Relaxed structures: amorphous Si59B21Al15Ti5 oxide

A learned potential made each cell by melting and quenching, and DFT then relaxed it at 0 K.

A cell of the glass, with its volume free (Al5B7O64Si21Ti2), relaxed in r2SCAN+rVV10:
99
Lattice="10.8178 0 0 0 10.8178 0 0 0 10.8178" pbc="T T T"
O 0.006 6.383 0.222
O 3.996 4.545 0.326
Si 2.619 8.99 0.445
B 7.377 4.502 0.52
Al 3.285 6.115 0.501
O 6.454 3.514 0.686
Si 7.717 7.183 0.674
O 2.246 7.507 0.769
O 9.978 2.308 0.921
O 7.007 5.758 0.874
O 4.488 0.813 1.046
O 6.607 8.304 0.951
O 10.499 9.011 0.958
Si 10.503 7.479 1.377
O 2.607 9.99 1.704
O 4.543 6.915 1.885
O 8.883 7.166 1.888
Si 10.501 2.862 2.347
O 0.017 4.437 2.323
O 2.518 5.415 2.255
Si 5.659 8.067 2.266
Si 3.971 10.687 2.254
O 5.004 9.495 2.646
O 0.413 7.012 2.744
Si 1.051 5.535 2.941
O 0.948 2.013 2.994
Al 4.031 5.755 3.125
O 5.03 4.364 3.313
O 6.594 7.451 3.416
O 3.659 0.716 3.586
O 9.491 2.358 3.563
Al 8.283 7.197 3.732
Si 10.749 1.487 4.208
O 10.685 10.712 4.181
O 9.102 8.596 4.259
B 5.725 3.979 4.369
O 6.306 2.755 4.529
O 1.294 5.338 4.508
O 3.931 6.58 4.676
O 8.552 5.852 4.789
Si 10.131 9.47 5.081
Si 3.707 0.466 5.181
O 5.824 4.875 5.482
O 3.207 9.764 5.51
O 0.588 8.625 5.627
O 5.213 0.651 5.706
O 0.285 2.057 5.682
Si 6.361 1.772 5.817
Si 4.942 6.247 5.849
O 7.797 1.038 5.933
O 2.846 1.631 5.928
B 8.931 5.348 5.985
Si 1.024 5.378 6.093
O 5.995 7.415 6.238
O 9.367 10.158 6.344
O 10.263 5.261 6.351
B 8.079 10.585 6.366
Si 1.599 2.438 6.534
O 1.794 4.032 6.642
Ti 2.121 8.771 6.562
O 1.846 6.593 6.841
O 7.059 9.791 6.812
O 8.011 4.855 6.939
O 6.102 2.689 7.144
O 4.394 5.627 7.272
Si 6.839 8.281 7.314
Ti 6.336 4.425 7.461
O 8.276 7.561 7.544
O 1.637 10.176 7.588
O 3.392 8.153 8.029
O 1.387 1.961 8.092
Al 2.995 6.299 8.264
O 10.492 6.513 8.711
O 5.981 8.361 8.693
Si 9.329 7.651 8.783
O 10.026 9.071 8.904
B 0.357 1.905 8.987
Si 1.896 10.724 9.072
O 10.272 2.858 9.223
O 6.025 4.597 9.227
Si 4.506 8.155 9.274
O 3.385 0.44 9.377
O 1.804 5.798 9.548
O 0.45 0.674 9.673
O 4.711 2.452 9.808
B 0.514 6.223 9.762
O 4.146 6.65 9.752
O 6.18 0.264 9.943
O 7.927 1.9 9.905
O 8.417 7.372 10.097
O 1.617 9.492 10.091
B 7.522 0.584 10.156
Si 4.717 0.918 10.256
Si 9.148 2.804 10.428
Al 10.108 9.981 10.369
Si 5.22 3.823 10.461
O 4.127 9.084 10.548
O 8.473 10.545 10.554
O 8.618 4.286 10.787

A cell of the glass, with its volume free (Al6B8O65Si21Ti), relaxed in r2SCAN+rVV10:
101
Lattice="11.2532 0 0 0 11.2532 0 0 0 11.2532" pbc="T T T"
Al 2.61 1.749 0.006
Si 4.251 10.586 0.505
O 7.848 0.269 0.602
O 4.352 8.96 0.591
O 8.516 4.543 0.841
Si 3.205 7.89 0.992
O 10.946 7.667 1.125
O 0.004 3.49 1.242
O 1.992 8.819 1.531
O 2.394 2.437 1.599
O 10.237 0.398 1.726
O 3.969 0.005 1.926
Si 8.663 0.848 1.85
O 8.57 2.447 1.95
B 8.709 3.805 1.963
O 3.543 6.802 2.152
Si 1.246 3.317 2.272
Si 0.632 8.256 2.26
O 1.426 0.354 2.699
O 1.914 4.748 2.651
Si 11.183 11.096 2.929
O 11.178 9.481 3.017
O 8.997 4.501 3.129
Si 2.973 0.241 3.158
Si 2.449 6.143 3.178
O 8.109 0.208 3.254
O 1.188 7.155 3.344
O 0.625 2.723 3.686
O 3.587 1.49 3.972
O 2.953 10.137 4.028
O 4.756 3.626 4.133
O 7.054 8.404 4.082
O 10.499 0.337 4.322
B 3.712 2.806 4.329
B 8.743 4.092 4.38
B 8.318 8.452 4.622
Si 8.956 11.162 4.614
O 8.077 2.958 4.665
O 3.186 6.001 4.668
O 8.944 7.242 4.917
O 8.977 9.577 4.92
O 2.667 3.368 5.1
Si 1.225 2.602 5.187
Al 4.684 4.994 5.215
O 5.889 6.232 5.156
Si 6.023 7.833 5.213
O 4.623 8.588 5.187
Si 3.324 9.491 5.439
O 9.154 4.915 5.467
B 8.812 6.219 5.737
O 1.498 1.146 5.846
O 8.421 0.7 5.907
Si 7.731 2.156 6.049
O 2.159 8.458 5.95
O 6.126 1.9 6.13
O 0.794 5.697 6.098
O 0.23 3.374 6.237
Ti 2.309 6.704 6.286
O 3.515 10.695 6.478
B 0.159 4.652 6.639
O 6.798 8.29 6.578
O 5.03 4.177 6.859
Si 2.588 0.679 6.982
O 8.379 6.278 7.094
O 3.616 1.922 7.179
Si 5.107 2.529 7.209
O 8.271 3.042 7.262
O 3.656 6.243 7.295
Al 8.79 4.576 7.798
O 10.631 4.941 7.817
Si 7.32 7.445 7.842
Al 4.924 5.427 8.232
O 1.83 0.218 8.308
O 6.189 6.55 8.459
O 5.716 2.308 8.662
O 1.407 6.573 8.665
O 8.201 8.357 8.786
O 3.043 8.862 8.903
Si 0.066 5.71 9.194
O 8.331 4.765 9.425
Al 2.116 10.275 9.485
Si 2.09 7.773 9.585
O 4.784 4.524 9.665
O 10.36 6.788 9.796
B 8.314 9.319 9.78
O 7.26 10.182 9.933
O 0.915 8.909 10.044
Si 5.342 3.062 10.073
O 0.457 4.467 10.104
O 1.028 1.975 10.547
O 9.637 2.8 10.519
O 9.39 9.367 10.567
Si 8.279 3.762 10.673
O 4.171 2.276 10.806
O 6.814 3.057 10.806
Al 10.616 8.202 10.772
Si 11.2 3.108 10.896
O 2.721 7.079 10.907
O 2.922 11.112 10.872
B 6.947 10.963 11.009
O 5.61 11.167 11.195

A cell of the glass, with its volume free (Al5B7O64Si21Ti2), relaxed in r2SCAN+rVV10:
99
Lattice="11.1922 0 0 0 11.1922 0 0 0 11.1922" pbc="T T T"
Si 0.031 3.053 0.051
B 3.687 4.967 0.216
O 1.058 10.342 0.279
O 6.461 5.83 0.526
O 3.215 6.362 0.485
O 5.754 0.91 0.75
O 4.46 8.67 0.691
O 3.602 4.088 1.18
O 1.046 7.783 1.235
O 7.457 2.666 1.714
O 0.085 3.181 1.662
O 6.807 9.566 1.682
O 2.644 1.188 1.793
Si 2.068 6.723 1.833
B 6.228 5.973 1.892
Si 5.481 8.704 1.98
O 9.057 11.038 1.972
Si 6.313 1.619 2.076
O 0.127 0.45 2.185
O 1.267 5.438 2.23
Al 3.409 2.724 2.294
O 5.862 7.198 2.358
O 2.219 9.903 2.504
B 10.038 0.554 2.617
O 8.964 5.224 2.585
Si 1.647 0.234 2.667
Si 7.746 10.417 2.726
Si 0.859 3.982 2.821
Al 7.728 3.962 2.819
O 6.321 4.962 2.757
O 5.054 2.328 2.992
O 2.904 7.392 3.022
O 6.795 0.501 3.157
B 9.407 6.188 3.274
O 4.65 9.301 3.253
O 2.188 3.29 3.389
Si 3.081 8.958 3.495
O 9.759 1.395 3.669
O 9.786 7.179 3.932
O 8.211 9.508 3.924
O 10.921 4.18 3.965
O 1.613 0.408 4.289
O 7.603 3.138 4.391
O 11.018 9.601 4.72
Al 9.497 8.761 4.788
Ti 5.983 2.68 4.856
B 9.609 1.634 4.989
O 2.485 9.212 4.978
B 11.057 3.668 5.223
Si 1.214 10.258 5.168
O 10.286 2.634 5.654
O 5.482 4.203 5.703
O 8.875 0.795 5.794
O 0.802 4.243 6.005
O 5.973 1.645 6.302
O 8.847 8.416 6.342
O 1.148 10.786 6.67
O 3.235 3.966 6.924
Si 4.708 4.544 7.057
Si 1.676 3.713 7.243
Si 8.881 0.659 7.41
O 4.883 6.093 7.415
O 1.416 2.143 7.463
O 6.457 8.318 7.641
Si 8.009 8.892 7.602
O 8.022 10.531 7.739
Si 0.791 0.685 7.78
O 10.372 0.732 7.997
Al 6.294 1.883 7.981
O 8.091 1.942 8.185
O 5.321 3.539 8.365
Si 5.713 7.098 8.4
O 9.977 4.027 8.465
O 1.372 4.67 8.494
O 10.731 6.531 8.92
O 8.699 8.338 8.948
O 1.487 0.126 9.095
Si 11.096 4.969 9.121
O 6.789 6.186 9.146
O 5.883 0.762 9.196
Al 8.932 3.036 9.436
O 4.622 7.624 9.482
B 4.68 3.631 9.667
Si 9.714 7.446 9.791
O 4.182 4.828 10.117
O 7.686 4.014 10.164
O 2.252 8.362 10.272
O 4.509 2.541 10.399
Si 5.019 0.977 10.51
Si 7.476 5.573 10.477
O 3.72 0.058 10.583
O 10.662 8.493 10.567
O 9.912 2.322 10.679
O 0.091 4.606 10.703
O 8.838 6.445 10.745
Si 3.696 7.851 10.738
Ti 1.97 0.54 10.754
O 1.383 2.27 10.78
Si 0.924 8.785 11.156

A cell of the glass, with its volume free (Al5B7O62Si20Ti2), relaxed in r2SCAN+rVV10:
96
Lattice="11.3927 0 0 0 11.3927 0 0 0 11.3927" pbc="T T T"
O 1.371 9.424 0.021
O 7.921 4.187 0.242
Si 7.444 5.728 0.231
B 0.919 8.197 0.273
Si 2.531 10.558 0.288
Si 5.45 10.164 0.623
O 3.84 3.85 0.98
O 6.245 8.84 1.015
O 3.852 9.95 1.016
O 1.91 0.317 1.231
O 1.323 7.358 1.221
O 9.88 8.574 1.236
O 10.271 3.452 1.321
O 6.019 0.096 1.362
O 8.079 1.783 1.412
Si 8.663 3.284 1.377
O 7.136 6.21 1.86
O 3.27 6.305 1.933
Si 6.768 1.223 2.234
Si 3.246 4.705 2.197
B 2.365 7.286 2.16
Al 6.586 7.947 2.416
O 5.803 2.506 2.505
O 1.7 4.308 2.555
Si 1.267 0.417 2.712
Ti 0.079 3.493 2.718
O 9.594 6.355 2.713
O 0.381 1.755 2.824
O 8.238 4.013 2.782
Si 9.552 8.01 2.76
Si 8.209 5.587 3.04
O 0.383 10.496 2.976
O 8.075 8.448 3.14
O 2.38 8.124 3.211
O 4.291 4.483 3.422
O 5.423 7.715 3.619
O 7.184 0.662 3.682
Si 5.176 3.194 3.826
O 10.638 8.411 3.848
O 2.348 0.482 3.913
O 10.635 3.935 4.272
Si 0.076 9.698 4.363
O 4.169 2.158 4.502
O 7.652 5.818 4.522
B 2.501 8.554 4.522
O 6.307 3.577 4.915
Si 5.214 8.404 5.037
Si 2.882 1.444 5.09
O 1.424 9.156 5.084
O 5.858 9.885 5.112
O 3.606 8.448 5.301
Ti 6.748 0.058 5.356
O 10.709 10.607 5.413
B 10.145 3.796 5.542
O 1.778 2.548 5.56
Si 7.389 4.573 5.564
O 8.808 3.851 5.832
O 8.207 0.076 6.311
O 5.85 7.579 6.268
O 3.227 0.569 6.404
O 5.575 0.961 6.407
O 11.004 3.601 6.597
Al 9.583 10.538 6.701
Si 1.112 3.102 6.924
O 6.813 5.201 6.932
B 4.471 0.4 6.97
O 9.104 9.005 7.256
Si 6.28 6.638 7.47
O 1.981 4.061 7.826
O 0.84 1.731 7.897
B 11.363 0.82 7.991
O 4.588 11.037 8.078
O 10.484 11.337 8.072
O 4.911 6.333 8.349
O 7.462 7.274 8.378
O 10.138 6.962 8.521
O 1.473 7.367 8.511
Si 8.892 8.034 8.47
Al 3.206 7.222 8.829
Si 0.179 6.742 9.222
O 3.823 8.758 9.17
Si 4.208 10.288 9.424
Al 1.908 4.49 9.536
O 0.37 5.263 9.747
Al 4.856 5.303 9.87
O 3.127 5.819 9.915
O 9.018 8.8 9.945
O 4.628 3.622 10.158
O 2.967 11.056 10.205
O 5.493 10.394 10.414
O 2.314 3.239 10.655
O 11.268 7.677 10.734
O 6.142 5.992 10.788
B 3.589 3.48 11.054
O 8.765 6.593 11.246
Si 9.616 7.952 11.172

A cell of the glass, with its volume free (Al5B7O62Si20Ti2), relaxed in r2SCAN+rVV10:
96
Lattice="11.2237 0 0 0 11.2237 0 0 0 11.2237" pbc="T T T"
B 10.119 9.136 0.078
O 9.865 4.901 0.163
O 6.918 6.965 0.153
O 7.647 9.536 0.351
Al 9.942 6.51 0.706
O 6.387 0.349 1.315
O 2.402 1.799 1.319
Si 9.287 2.023 1.329
O 5.065 3.259 1.31
O 0.299 6.732 1.303
O 10.236 9.115 1.395
O 7.856 2.679 1.532
O 9.117 0.329 1.552
O 3.828 8.707 1.589
Si 7.649 10.636 1.557
Al 6.295 2.003 1.695
Si 6.95 6.744 1.749
O 8.606 6.698 2.07
O 0.859 11.177 2.345
O 10.383 2.456 2.41
O 6.294 5.406 2.379
O 6.221 8.013 2.378
Al 10.543 10.516 2.412
Si 1.982 1.036 2.698
O 0.77 4.546 2.692
Si 0.616 6.153 2.748
Si 4.782 8.568 2.9
O 7.722 9.976 3.016
Ti 5.239 4.183 3.124
O 3.3 0.399 3.352
O 5.875 2.326 3.392
Si 0.196 3.217 3.437
O 1.936 6.817 3.365
O 3.724 4.899 3.591
O 1.413 2.188 3.691
O 4.905 9.957 3.665
O 10.643 6.625 3.751
Si 9.052 6.707 3.787
B 8.724 9.396 3.795
O 9.895 10.031 3.937
O 4.323 7.435 3.964
Si 3.178 6.343 4.233
B 3.871 10.726 4.236
O 8.479 8.12 4.292
O 8.389 5.42 4.407
O 10.703 3.655 4.77
Si 6.576 2.349 4.892
O 8.117 2.618 4.852
O 5.784 3.831 5.2
Al 9.096 4.017 5.215
O 3.508 10.561 5.502
O 6.058 1.075 5.688
O 2.894 6.132 5.796
B 5.823 4.393 6.52
B 6.607 0.184 6.622
O 5.541 5.684 6.706
O 8.989 4.382 6.876
O 7.946 0.339 6.962
Al 4.178 10.078 7.038
O 5.878 10.443 7.137
Ti 3.992 6.59 7.201
O 4.109 8.308 7.295
O 6.134 3.466 7.478
B 8.508 0.907 8.048
O 9.85 9.036 8.268
Si 9.225 4.826 8.357
O 3.401 10.903 8.351
O 9.761 0.499 8.456
O 9.437 6.439 8.492
O 0.88 10.302 8.657
O 7.833 1.872 8.771
O 3.575 5.842 8.825
Si 6.949 3.216 8.872
Si 10.527 10.384 8.9
O 10.455 4.013 9.038
Si 9.1 7.871 9.065
O 7.865 4.499 9.203
O 7.543 8.262 9.28
Si 2.24 10.816 9.416
O 1.742 0.981 10.103
O 5.939 3.083 10.128
B 3.738 6.129 10.142
O 3.401 2.932 10.45
O 10.304 10.21 10.519
Si 10.585 3.676 10.62
O 5.241 8.914 10.578
O 3.224 7.26 10.691
O 9.745 7.857 10.676
Si 6.773 8.467 10.693
O 2.699 9.827 10.654
Si 2.059 2.247 11.035
O 0.917 3.393 10.97
Si 4.7 3.684 10.962
O 4.468 5.279 10.965
O 9.827 2.289 11.056
Si 3.723 8.711 11.191

A cell of the glass, with its volume free (Al6B8O65Si21Ti), relaxed in r2SCAN+rVV10:
101
Lattice="11.0913 0 0 0 11.0913 0 0 0 11.0913" pbc="T T T"
O 9.916 3.492 0.178
Al 2.363 0.87 0.311
O 1.042 7.894 0.253
O 9.611 0.664 0.402
O 10.696 5.901 0.736
O 7.353 3.258 1.044
Al 4.984 8.773 0.961
O 0.931 10.857 0.994
O 4.944 4.3 1.129
O 5.316 7.049 1.11
O 3.274 8.744 1.065
Si 5.788 2.851 1.157
Si 10.746 4.387 1.249
O 1.309 4.173 1.349
Si 2.137 7.728 1.421
B 9.012 11.062 1.405
O 2.879 6.039 1.493
O 7.707 0.039 1.629
O 2.98 1.431 1.768
Si 4.661 5.772 1.797
B 2.024 5.021 2.118
O 5.426 9.973 2.085
O 9.863 10.242 2.252
O 5.411 2.079 2.53
Si 0.232 11.073 2.504
O 10.782 1.455 2.656
O 10.087 4.218 2.679
Si 6.818 10.306 2.773
O 1.54 7.713 2.895
Si 3.924 1.647 3.033
O 7.615 8.955 3.117
O 10.297 7.692 3.255
O 4.776 5.711 3.393
O 1.993 5.031 3.479
Al 10.196 2.775 3.601
Al 9.261 9.002 3.56
B 0.441 7.497 3.72
O 1.114 10.45 3.663
O 3.365 2.973 3.766
O 6.713 0.234 4.023
O 3.725 0.456 4.118
Si 2.107 3.688 4.391
O 0.654 2.956 4.478
B 4.313 5.877 4.709
O 8.991 2.561 4.797
O 3.572 7.013 4.98
O 0.72 7.065 5
O 9.584 9.864 5.003
Ti 2.311 10.84 5.032
O 4.536 4.939 5.648
Si 6.529 11.031 5.594
O 5.92 9.517 5.652
O 2.874 9.374 5.876
O 2.271 3.6 6.029
B 10.997 6.63 6.017
O 1.513 0.897 6.149
O 8.469 4.79 6.116
O 9.7 7.055 6.125
O 7.1 7.166 6.15
Al 0.825 2.487 6.244
B 9.11 10.256 6.183
O 5.587 1.043 6.29
Si 8.978 3.243 6.25
Si 3.274 7.875 6.335
O 7.958 10.995 6.356
Si 8.373 6.291 6.673
Si 6.117 8.326 6.717
O 10.46 3.057 6.917
O 0.417 5.736 6.931
Al 3.763 4.082 6.958
O 4.676 7.777 7.15
O 7.945 2.566 7.313
O 2.178 7.457 7.447
O 9.774 9.95 7.361
B 5.227 1.549 7.519
O 4.558 2.705 7.639
Si 1.631 6.03 8.003
O 6.708 9.005 8.05
O 2.843 4.999 8.112
O 8.229 6.277 8.286
B 8.396 2.197 8.544
O 5.548 0.737 8.632
O 9.291 1.176 8.698
Si 9.512 10.674 8.771
O 0.907 6.141 9.451
O 7.954 2.902 9.621
Si 6.977 9.223 9.594
O 10.877 10.469 9.636
O 8.289 10.122 9.689
Si 8.322 6.668 9.841
O 9.751 7.432 10.048
Si 5.062 0.475 10.148
O 7.197 7.774 10.28
O 3.519 0.176 10.354
O 1.033 1.608 10.507
O 5.732 9.938 10.478
Si 0.057 6.849 10.61
O 8.107 5.328 10.705
Si 11.07 0.454 10.813
Si 8.338 3.731 10.933
O 5.494 1.757 11.057
